Relaxed structures: F-43m ZnSe(110) on Pnma LaScO3(100)

2 cells of ZnSe(110) on 1 of LaScO3(100), with [001] along [001]; the film is strained by +1.2% and +0.5% in the plane and −0.4% along its normal. The learned potential PET-MAD placed the film on the substrate, for up to three pairs of terminations. DFT then relaxed up to 6 Å on each side of the interface, with the rest of the substrate held and the rest of the film rigid, and the same atoms of each slab alone.

The interface (14 La, 42 O, 14 Sc, 20 Se and 20 Zn atoms), relaxed in r2SCAN+rVV10:
110
Lattice="5.6724 0 0 0 8.0829 0 0 0 53.76" pbc="T T F"
O 3.719 0.116 7.449
O 3.719 3.926 7.446
O 0.506 2.023 8.079
La 2.951 6.065 8.164
Sc 5.505 0.099 8.386
Sc 5.503 3.946 8.385
La 2.805 2.026 8.476
O 5.271 6.064 8.464
O 1.635 4.442 9.481
O 1.635 7.681 9.482
O 4.559 0.4 10.1
O 4.556 3.637 10.098
La 0.1 6.063 10.926
O 2.276 2.022 10.999
Sc 2.808 0.011 11.188
Sc 2.808 4.032 11.189
O 3.377 6.063 11.32
La 5.62 2.022 11.5
O 1.157 4.469 12.386
O 1.157 7.655 12.386
O 3.993 0.427 12.918
O 3.993 3.614 12.918
La 2.774 6.062 13.845
O 0.564 2.021 13.911
Sc 0 0 14.098
Sc 0 4.041 14.098
O 5.108 6.062 14.286
La 2.898 2.021 14.352
O 1.679 4.469 15.279
O 1.679 7.655 15.279
O 4.516 0.427 15.811
O 4.516 3.614 15.811
La 0.062 6.062 16.738
O 2.272 2.021 16.804
Sc 2.836 0 16.991
Sc 2.836 4.041 16.991
La 5.61 2.021 17.245
O 3.4 6.062 17.179
O 1.157 4.469 18.172
O 1.157 7.655 18.172
O 3.993 0.427 18.704
O 3.993 3.614 18.704
La 2.774 6.062 19.631
O 0.564 2.021 19.697
Sc 0 0 19.885
Sc 0 4.041 19.885
La 2.898 2.021 20.138
O 5.108 6.062 20.072
O 1.679 4.469 21.065
O 1.679 7.655 21.065
O 4.511 0.418 21.577
O 4.511 3.623 21.577
La 0.042 6.062 22.599
O 2.339 2.02 22.655
Sc 2.852 4.056 22.741
Sc 2.852 8.068 22.741
O 3.338 6.062 22.919
La 5.62 2.02 22.988
O 1.154 4.343 23.903
O 1.154 7.781 23.903
O 3.985 0.342 24.5
O 3.984 3.699 24.501
O 5.242 6.062 25.326
O 0.375 2.02 25.36
La 2.857 6.06 25.396
La 2.693 2.019 25.608
Sc 0.075 4.106 25.6
Sc 0.075 8.018 25.6
O 1.834 4.199 26.619
O 1.834 7.923 26.619
Se 4.093 2.017 28.275
Se 4.154 6.057 28.323
Zn 2.651 4.109 28.39
Zn 2.652 8.008 28.389
Zn 5.461 2.013 30.305
Se 1.184 4.029 30.316
Zn 5.473 6.055 30.348
Se 1.184 8.08 30.316
Se 4.032 2.011 32.289
Zn 2.63 4.026 32.292
Se 4.019 6.053 32.307
Zn 2.631 8.079 32.292
Zn 5.463 2.011 34.276
Se 1.194 4.031 34.276
Zn 5.463 6.052 34.276
Se 1.194 8.073 34.276
Se 4.03 2.01 36.262
Zn 2.627 4.032 36.263
Se 4.03 6.052 36.262
Zn 2.627 8.073 36.263
Zn 5.463 2.011 38.249
Se 1.194 4.031 38.249
Zn 5.463 6.052 38.249
Se 1.194 8.073 38.249
Se 4.03 2.01 40.236
Zn 2.627 4.032 40.236
Se 4.03 6.052 40.236
Zn 2.627 8.073 40.236
Zn 5.473 2.017 42.197
Se 1.209 4.037 42.235
Zn 5.473 6.059 42.197
Se 1.209 8.078 42.235
Se 4.026 2.02 44.188
Se 4.026 6.061 44.188
Zn 2.618 0 44.277
Zn 2.618 4.041 44.277
Zn 0.204 2.021 45.709
Zn 0.204 6.062 45.709
Se 1.312 0 46.328
Se 1.312 4.041 46.328

The strained slab of F-43m ZnSe(110) alone (20 Se and 20 Zn atoms), relaxed in r2SCAN+rVV10:
40
Lattice="5.6724 0 0 0 8.0829 0 0 0 32" pbc="T T F"
Se 4.147 2.016 6.927
Se 4.148 6.057 6.926
Zn 3.041 4.037 7.547
Zn 3.041 8.078 7.547
Zn 5.454 2.015 8.979
Zn 5.454 6.056 8.978
Se 1.189 4.034 9.068
Se 1.19 8.076 9.069
Se 4.046 2.01 11.021
Se 4.047 6.051 11.021
Zn 2.637 4.032 11.059
Zn 2.638 8.073 11.059
Zn 5.462 2.005 13.021
Se 1.193 4.025 13.021
Zn 5.462 6.046 13.021
Se 1.193 8.067 13.021
Se 4.029 2.005 15.008
Zn 2.626 4.026 15.008
Se 4.029 6.046 15.008
Zn 2.626 8.067 15.008
Zn 5.462 2.005 16.995
Se 1.193 4.025 16.994
Zn 5.462 6.046 16.995
Se 1.193 8.067 16.994
Se 4.029 2.005 18.981
Zn 2.626 4.026 18.981
Se 4.029 6.046 18.981
Zn 2.626 8.067 18.981
Zn 5.472 2.011 20.943
Zn 5.472 6.052 20.943
Se 1.208 4.031 20.98
Se 1.208 8.072 20.98
Se 4.024 2.014 22.933
Se 4.024 6.055 22.933
Zn 2.616 4.035 23.023
Zn 2.616 8.077 23.023
Zn 0.202 2.015 24.454
Zn 0.202 6.056 24.454
Se 1.31 4.035 25.073
Se 1.31 8.077 25.073
